Relaxed surfaces of BaNi8As4 (I4/m)

Miller indices refer to the conventional cell with roughly a = 10.3 Å, c = 3.7 Å. A slab's termination, or an adsorbate's site, needn't be the most stable one. Unless it was free, the lattice is the bulk crystal's, which may come from another functional.

A (110) slab (16 As, 4 Ba and 32 Ni atoms), relaxed in r2SCAN:
52
Lattice="7.3991 0 0 1.8498 7.2107 0 0 0 30.2213" pbc="T T F"
Ba 7.405 0.063 8.233
Ni 3.696 4.04 8.928
Ni 7.402 4.009 8.911
As 1.87 2.543 9.143
As 5.527 2.524 9.148
As 7.341 5.858 10.349
As 3.76 5.872 10.363
Ni 1.846 4.422 10.521
Ni 5.553 4.368 10.558
Ni 3.697 2.542 10.748
Ni 7.401 2.534 10.747
Ni 1.852 0.841 10.998
Ni 5.546 0.831 10.992
Ni 1.852 6.388 12.004
Ni 5.549 6.377 12.038
Ni 3.691 4.612 12.302
Ni 7.407 4.612 12.303
Ni 1.85 2.802 12.496
Ni 5.548 2.781 12.513
As 3.695 1.34 12.659
As 7.403 1.34 12.655
As 1.849 4.729 13.746
As 5.55 4.715 13.748
Ni 3.697 3.092 14.281
Ni 7.401 3.086 14.282
Ba 5.549 0.004 15.107
Ba 3.7 7.207 15.115
Ni 1.848 4.124 15.94
Ni 5.551 4.118 15.941
As 3.699 2.496 16.473
As 7.4 2.481 16.475
As 1.846 5.87 17.567
As 5.554 5.871 17.562
Ni 3.701 4.43 17.709
Ni 7.399 4.409 17.725
Ni 1.841 2.598 17.918
Ni 5.558 2.599 17.919
Ni 3.7 0.834 18.183
Ni 7.397 0.822 18.217
Ni 3.703 6.38 19.229
Ni 7.397 6.369 19.223
Ni 1.848 4.677 19.475
Ni 5.552 4.669 19.474
Ni 3.696 2.843 19.663
Ni 7.403 2.789 19.7
As 5.489 1.338 19.858
As 1.908 1.353 19.872
As 3.722 4.686 21.073
As 7.379 4.668 21.078
Ni 1.847 3.201 21.311
Ni 5.553 3.171 21.294
Ba 1.843 7.148 21.988

A (110) slab (8 As, 2 Ba and 16 Ni atoms), relaxed in r2SCAN with the first 9 atoms held:
26
Lattice="3.6995 0 0 1.8498 7.2107 0 0 0 29.3922" pbc="T T F"
Ni 1.85 6.382 12.022
Ni 3.7 4.611 12.313
Ni 1.85 2.798 12.511
As 3.7 1.357 12.624
As 1.85 4.724 13.753
Ni 3.7 3.089 14.282
Ba 1.85 0 15.111
Ni 1.85 4.122 15.94
As 3.7 2.486 16.468
Ba 3.7 0.088 8.272
Ni 3.7 4.09 8.856
As 1.85 2.618 9.025
As 3.7 5.862 10.407
Ni 1.85 4.396 10.527
Ni 3.7 2.559 10.691
Ni 1.85 0.867 10.972
As 1.85 5.875 17.554
Ni 3.7 4.415 17.709
Ni 1.85 2.591 17.925
Ni 3.7 0.831 18.197
Ni 3.7 6.401 19.196
Ni 1.85 4.668 19.442
Ni 3.7 2.813 19.666
As 1.85 1.346 19.904
As 3.7 4.744 20.968
Ni 1.85 3.238 21.263

A (301) slab (20 As, 5 Ba and 40 Ni atoms), relaxed in r2SCAN:
65
Lattice="9.0988 0 0 3.3845 8.4459 0 0 0 27.389" pbc="T T F"
As 1.23 1.832 7.885
As 4.509 6.43 8.077
Ni 5.837 8.404 8.326
Ni 3.39 8.361 8.379
Ba 4.669 3.12 8.481
Ni 11.323 6.129 8.617
Ni 10.121 8.297 8.805
Ni 8.23 2.091 8.874
Ni 10.098 3.847 8.904
Ni 8.953 6.109 9.099
As 7.886 8.141 9.232
As 7.649 4.229 9.339
Ni 6.311 6.215 9.482
Ni 3.859 6.824 10.408
As 8.186 0.376 10.472
As 2.324 4.823 10.504
Ni 10.418 6.856 10.939
Ni 5.799 0.607 11.089
Ni 9.112 4.623 11.104
Ba 2.294 1.52 11.18
Ni 7.743 2.444 11.337
Ni 7.861 6.892 11.287
Ni 6.594 4.628 11.457
As 5.368 2.673 11.915
As 5.601 6.652 11.854
Ni 4.054 4.653 11.954
Ni 10.699 5.277 12.887
As 9.15 3.316 13.048
As 9.374 7.313 12.961
Ni 8.16 5.359 13.39
Ni 6.87 3.126 13.61
Ni 6.959 7.509 13.637
Ba 0 0 13.694
Ni 5.524 0.937 13.752
Ni 5.613 5.32 13.779
Ni 4.323 3.087 13.999
As 3.334 5.13 14.341
As 3.11 1.133 14.428
Ni 1.785 3.169 14.502
Ni 8.429 3.793 15.435
As 6.883 1.794 15.535
As 7.115 5.773 15.474
Ni 5.889 3.818 15.932
Ni 4.623 1.554 16.102
Ni 4.74 6.002 16.051
Ba 10.19 6.926 16.209
Ni 3.371 3.823 16.285
Ni 6.684 7.839 16.3
Ni 2.065 1.59 16.45
As 10.159 3.623 16.885
As 4.297 8.07 16.917
Ni 8.624 1.622 16.981
Ni 6.172 2.231 17.907
As 4.835 4.217 18.05
As 4.597 0.304 18.157
Ni 3.53 2.337 18.29
Ni 2.386 4.599 18.485
Ni 4.253 6.355 18.515
Ni 2.362 0.149 18.584
Ni 1.16 2.317 18.772
Ba 7.814 5.326 18.908
Ni 9.093 0.085 19.01
Ni 6.646 0.042 19.063
As 7.974 2.016 19.312
As 11.253 6.614 19.504

A (001) slab (24 As, 6 Ba and 48 Ni atoms), relaxed in r2SCAN:
78
Lattice="10.1974 0 0 0 10.1974 0 0 0 25.0488" pbc="T T F"
Ba 0 0 7.724
As 4.43 2.138 7.78
As 8.06 4.43 7.78
As 2.138 5.768 7.78
As 5.768 8.06 7.78
Ni 6.271 0.067 8.005
Ni 0.067 3.927 8.005
Ni 10.131 6.271 8.005
Ni 3.927 10.131 8.005
Ni 6.71 2.562 8.213
Ni 2.562 3.488 8.213
Ni 7.636 6.71 8.213
Ni 3.488 7.636 8.213
Ba 5.099 5.099 9.413
As 7.542 0.873 9.73
Ni 2.799 1.474 9.669
As 0.873 2.655 9.73
Ni 8.723 2.799 9.669
Ni 1.474 7.398 9.669
As 9.324 7.542 9.73
Ni 7.398 8.723 9.669
As 2.655 9.324 9.73
Ni 5.246 1.283 9.832
Ni 1.283 4.952 9.832
Ni 8.914 5.246 9.832
Ni 4.952 8.914 9.832
Ni 3.803 0.128 11.606
Ni 6.735 2.329 11.585
As 4.304 2.379 11.601
Ni 2.329 3.462 11.585
Ni 10.069 3.803 11.606
As 7.818 4.304 11.601
As 2.379 5.894 11.601
Ni 0.128 6.395 11.606
Ni 7.868 6.735 11.585
As 5.894 7.818 11.601
Ni 3.462 7.868 11.585
Ni 6.395 10.069 11.606
Ba 0 0 11.656
As 7.478 0.795 13.448
Ni 5.227 1.296 13.443
As 0.795 2.72 13.448
Ni 1.296 4.97 13.443
Ba 5.099 5.099 13.393
Ni 8.901 5.227 13.443
As 9.402 7.478 13.448
Ni 4.97 8.901 13.443
As 2.72 9.402 13.448
Ni 2.77 1.637 13.463
Ni 8.561 2.77 13.463
Ni 1.637 7.428 13.463
Ni 7.428 8.561 13.463
Ni 3.815 0.147 15.217
Ni 10.05 3.815 15.217
Ni 0.147 6.382 15.217
Ni 6.382 10.05 15.217
As 4.226 2.443 15.318
As 7.754 4.226 15.318
As 2.443 5.972 15.318
As 5.972 7.754 15.318
Ni 6.573 2.299 15.38
Ni 2.299 3.624 15.38
Ni 7.898 6.573 15.38
Ni 3.624 7.898 15.38
Ba 0 0 15.635
Ni 2.537 1.611 16.835
Ni 8.587 2.537 16.835
Ni 1.611 7.661 16.835
Ni 7.661 8.587 16.835
Ni 5.032 1.172 17.044
Ni 9.025 5.032 17.044
Ni 1.172 5.165 17.044
Ni 5.165 9.025 17.044
As 7.236 0.669 17.269
As 0.669 2.961 17.269
Ba 5.099 5.099 17.325
As 9.528 7.236 17.269
As 2.961 9.528 17.269

A (101) slab (24 As, 6 Ba and 48 Ni atoms), relaxed in r2SCAN:
78
Lattice="10.1974 0 0 0 10.8478 0 0 0 26.3291" pbc="T T F"
Ba 0.028 10.728 7.945
Ni 6.216 10.841 8.131
Ni 3.888 0.203 8.185
As 5.799 8.705 8.611
As 0.844 3.269 8.764
Ni 3.504 8.658 9.077
Ni 8.825 3.207 9.179
As 7.472 1.447 9.312
Ni 2.651 2.071 9.322
As 2.179 6.804 9.301
Ni 5.187 1.796 9.351
Ni 10.16 7.217 9.398
Ni 7.656 7.64 9.466
As 7.921 5.348 9.816
As 2.653 10.709 10.033
Ni 2.325 4.553 10.168
Ni 10.145 4.948 10.156
Ni 7.426 10.055 10.175
Ni 4.964 10.292 10.225
As 4.306 3.516 10.531
Ni 6.742 3.494 10.59
Ni 1.502 8.852 10.583
As 9.33 8.955 10.624
Ba 5.059 6.631 11.151
Ni 3.84 1.402 11.429
Ni 8.918 6.797 11.439
Ni 6.412 1.169 11.467
Ba 10.163 1.286 11.507
Ni 1.313 6.552 11.483
Ni 8.616 4.5 12.192
Ni 3.486 9.931 12.237
As 0.819 4.458 12.276
As 5.919 9.897 12.252
Ni 2.788 3.405 12.616
Ni 7.852 8.798 12.616
Ni 5.244 3.118 12.677
Ni 0.119 8.498 12.728
As 7.486 2.679 12.886
As 2.382 8.06 12.874
As 7.81 6.53 13.443
As 2.717 1.149 13.455
Ni 4.98 0.711 13.601
Ni 7.444 0.411 13.713
Ni 2.311 5.804 13.713
Ni 10.052 6.091 13.652
Ni 6.68 4.709 14.137
As 4.28 4.751 14.053
Ni 1.612 10.126 14.092
As 9.377 10.159 14.077
Ni 3.786 2.657 14.846
Ba 5.133 7.923 14.822
Ni 6.378 2.412 14.89
Ni 1.259 7.807 14.9
Ni 8.884 8.04 14.862
Ba 0.039 2.577 15.178
As 5.966 0.254 15.706
Ni 3.596 0.357 15.746
Ni 8.554 5.715 15.739
As 0.793 5.693 15.798
Ni 0.135 9.765 16.104
Ni 5.151 4.261 16.173
Ni 2.774 4.656 16.161
Ni 7.87 10.002 16.154
As 2.446 9.348 16.296
As 7.375 3.861 16.513
Ni 7.64 1.569 16.864
Ni 5.136 1.991 16.931
As 2.92 2.405 17.028
Ni 2.448 7.138 17.008
Ni 10.109 7.413 16.978
As 7.824 7.762 17.017
Ni 6.472 6.002 17.151
Ni 1.594 0.551 17.252
As 4.254 5.939 17.566
As 9.497 0.504 17.719
Ni 1.211 9.006 18.144
Ni 9.08 9.216 18.198
Ba 5.071 9.329 18.384
